Relaxed structures from a DFT study of atomic Si adsorbed on Si-terminated tetragonal MoSi2(112)

They can include metastable forms and reference structures, such as a clean host or a free molecule. Learned potentials proposed many of the starting structures, and made any amorphous part.

A slab (Mo24Si61), relaxed in rev-vdW-DF2 with the first 48 atoms held:
85
Lattice="12.8556 0 0 -3.222 9.6417 0 0 0 22.5" pbc="T T F"
Si 3.178 3.18 6
Si 9.606 3.18 6
Si -0.039 6.394 6
Si 6.389 6.394 6
Si 3.172 9.608 6
Si 9.6 9.608 6
Si 5.609 2.397 6.673
Si 12.036 2.397 6.673
Si 2.392 5.611 6.673
Si 8.82 5.611 6.673
Si -0.825 8.825 6.673
Si 5.603 8.825 6.673
Mo 1.581 1.583 7.321
Mo 8.009 1.583 7.321
Mo 4.793 4.797 7.321
Mo 11.22 4.797 7.321
Mo 1.576 8.011 7.321
Mo 8.004 8.011 7.321
Si 3.982 0.769 7.968
Si 10.41 0.769 7.968
Si 0.765 3.983 7.968
Si 7.193 3.983 7.968
Si 3.977 7.197 7.968
Si 10.404 7.197 7.968
Si 3.196 3.199 8.641
Si 9.624 3.199 8.641
Si -0.02 6.413 8.641
Si 6.407 6.413 8.641
Si 3.191 9.627 8.641
Si 9.619 9.627 8.641
Mo 5.597 2.385 9.289
Mo 12.024 2.385 9.289
Mo 2.38 5.599 9.289
Mo 8.808 5.599 9.289
Mo -0.836 8.813 9.289
Mo 5.591 8.813 9.289
Si 1.57 1.571 9.937
Si 7.997 1.571 9.937
Si 4.781 4.785 9.937
Si 11.209 4.785 9.937
Si 1.564 7.999 9.937
Si 7.992 7.999 9.937
Si 4 0.787 10.609
Si 10.428 0.787 10.609
Si 0.784 4.001 10.609
Si 7.212 4.001 10.609
Si 3.995 7.215 10.609
Si 10.423 7.215 10.609
Mo 3.185 3.196 11.261
Mo 9.614 3.191 11.266
Mo -0.023 6.404 11.26
Mo 6.401 6.403 11.264
Mo 3.186 9.611 11.304
Mo 9.611 9.622 11.277
Si 5.595 2.409 11.85
Si 12.045 2.397 11.855
Si 2.39 5.61 11.869
Si 8.822 5.617 11.854
Si -0.822 8.814 11.879
Si 5.605 8.824 11.863
Si 1.585 7.995 12.574
Si 1.574 1.591 12.712
Si 8.03 1.585 12.69
Si 4.795 4.778 12.731
Si 11.209 4.789 12.709
Si 8.004 7.996 12.729
Mo 4.021 0.796 13.142
Mo 10.443 0.815 13.182
Mo 0.812 4.032 13.182
Mo 7.237 4.03 13.177
Mo -2.403 7.228 13.171
Mo 4.028 7.222 13.164
Si 12.775 0.003 13.867
Si 3.226 3.111 13.868
Si 9.603 3.202 13.86
Si -0.027 6.407 13.851
Si 6.417 6.388 13.859
Si 3.178 9.559 13.969
Si 5.84 2.296 14.311
Si -0.856 2.577 14.349
Si 2.687 5.435 14.367
Si 8.911 5.662 14.354
Si 5.763 8.774 14.353
Si -0.993 9.074 14.404
Si 1.299 8.303 15.078

A slab (Mo24Si61), relaxed in rev-vdW-DF2 with the first 48 atoms held:
85
Lattice="12.8556 0 0 -3.222 9.6417 0 0 0 22.5" pbc="T T F"
Si 3.178 3.18 6
Si 9.606 3.18 6
Si -0.039 6.394 6
Si 6.389 6.394 6
Si 3.172 9.608 6
Si 9.6 9.608 6
Si 5.609 2.397 6.673
Si 12.036 2.397 6.673
Si 2.392 5.611 6.673
Si 8.82 5.611 6.673
Si -0.825 8.825 6.673
Si 5.603 8.825 6.673
Mo 1.581 1.583 7.321
Mo 8.009 1.583 7.321
Mo 4.793 4.797 7.321
Mo 11.22 4.797 7.321
Mo 1.576 8.011 7.321
Mo 8.004 8.011 7.321
Si 3.982 0.769 7.968
Si 10.41 0.769 7.968
Si 0.765 3.983 7.968
Si 7.193 3.983 7.968
Si 3.977 7.197 7.968
Si 10.404 7.197 7.968
Si 3.196 3.199 8.641
Si 9.624 3.199 8.641
Si -0.02 6.413 8.641
Si 6.407 6.413 8.641
Si 3.191 9.627 8.641
Si 9.619 9.627 8.641
Mo 5.597 2.385 9.289
Mo 12.024 2.385 9.289
Mo 2.38 5.599 9.289
Mo 8.808 5.599 9.289
Mo -0.836 8.813 9.289
Mo 5.591 8.813 9.289
Si 1.57 1.571 9.937
Si 7.997 1.571 9.937
Si 4.781 4.785 9.937
Si 11.209 4.785 9.937
Si 1.564 7.999 9.937
Si 7.992 7.999 9.937
Si 4 0.787 10.609
Si 10.428 0.787 10.609
Si 0.784 4.001 10.609
Si 7.212 4.001 10.609
Si 3.995 7.215 10.609
Si 10.423 7.215 10.609
Mo 3.19 3.189 11.264
Mo 9.621 3.19 11.26
Mo -0.025 6.397 11.304
Mo 6.399 6.409 11.277
Mo 3.18 9.619 11.266
Mo 9.608 9.624 11.26
Si 5.609 2.404 11.854
Si 12.035 2.396 11.868
Si 2.393 5.611 11.863
Si 8.823 5.599 11.878
Si -0.839 8.837 11.851
Si 5.611 8.825 11.854
Si 11.228 4.781 12.575
Si 1.584 1.565 12.732
Si 7.999 1.574 12.709
Si 4.793 4.783 12.729
Si 1.597 8.015 12.69
Si 7.997 8.017 12.708
Mo -2.414 7.223 13.141
Mo 4.025 0.816 13.175
Mo 10.456 0.818 13.182
Mo 0.816 4.007 13.163
Mo 7.242 4.013 13.17
Mo 4.01 7.244 13.182
Si 3.208 3.174 13.859
Si 9.615 3.192 13.853
Si 6.343 6.429 13.865
Si 9.648 9.538 13.867
Si 3.171 9.628 13.86
Si -0.038 6.343 13.975
Si -0.597 8.726 14.314
Si 5.573 8.997 14.347
Si -0.526 2.223 14.367
Si 5.711 2.434 14.353
Si 2.55 5.558 14.351
Si 8.651 5.861 14.402
Si 10.935 5.089 15.081

A slab (Mo24Si61), relaxed in rev-vdW-DF2 with the first 48 atoms held:
85
Lattice="12.8556 0 0 -3.222 9.6417 0 0 0 22.5" pbc="T T F"
Si 3.178 3.18 6
Si 9.606 3.18 6
Si -0.039 6.394 6
Si 6.389 6.394 6
Si 3.172 9.608 6
Si 9.6 9.608 6
Si 5.609 2.397 6.673
Si 12.036 2.397 6.673
Si 2.392 5.611 6.673
Si 8.82 5.611 6.673
Si -0.825 8.825 6.673
Si 5.603 8.825 6.673
Mo 1.581 1.583 7.321
Mo 8.009 1.583 7.321
Mo 4.793 4.797 7.321
Mo 11.22 4.797 7.321
Mo 1.576 8.011 7.321
Mo 8.004 8.011 7.321
Si 3.982 0.769 7.968
Si 10.41 0.769 7.968
Si 0.765 3.983 7.968
Si 7.193 3.983 7.968
Si 3.977 7.197 7.968
Si 10.404 7.197 7.968
Si 3.196 3.199 8.641
Si 9.624 3.199 8.641
Si -0.02 6.413 8.641
Si 6.407 6.413 8.641
Si 3.191 9.627 8.641
Si 9.619 9.627 8.641
Mo 5.597 2.385 9.289
Mo 12.024 2.385 9.289
Mo 2.38 5.599 9.289
Mo 8.808 5.599 9.289
Mo -0.836 8.813 9.289
Mo 5.591 8.813 9.289
Si 1.57 1.571 9.937
Si 7.997 1.571 9.937
Si 4.781 4.785 9.937
Si 11.209 4.785 9.937
Si 1.564 7.999 9.937
Si 7.992 7.999 9.937
Si 4 0.787 10.609
Si 10.428 0.787 10.609
Si 0.784 4.001 10.609
Si 7.212 4.001 10.609
Si 3.995 7.215 10.609
Si 10.423 7.215 10.609
Mo 3.186 3.192 11.266
Mo 9.612 3.192 11.305
Mo -0.032 6.407 11.263
Mo 6.402 6.407 11.274
Mo 3.187 9.621 11.259
Mo 9.618 9.614 11.26
Si 5.608 2.392 11.87
Si 12.045 2.39 11.855
Si 2.399 5.612 11.855
Si 8.816 5.615 11.862
Si -0.82 8.829 11.852
Si 5.596 8.824 11.878
Si 7.998 1.588 12.565
Si 1.578 1.577 12.733
Si 4.772 4.799 12.721
Si 11.234 4.811 12.697
Si 1.556 8.007 12.715
Si 8.004 8.012 12.722
Mo 10.444 0.804 13.148
Mo 4.037 0.806 13.178
Mo 0.805 4.029 13.175
Mo 7.224 4.022 13.168
Mo -2.416 7.238 13.178
Mo 4.015 7.244 13.173
Si 3.182 9.612 13.848
Si 3.126 3.228 13.861
Si -0.057 6.432 13.859
Si 6.415 6.355 13.861
Si 9.595 9.635 13.861
Si 9.614 3.167 13.962
Si -0.786 2.485 14.336
Si 2.32 5.831 14.349
Si -0.835 8.966 14.344
Si 5.442 2.664 14.379
Si 8.926 5.616 14.354
Si 5.84 8.679 14.412
Si 8.257 1.359 15.064
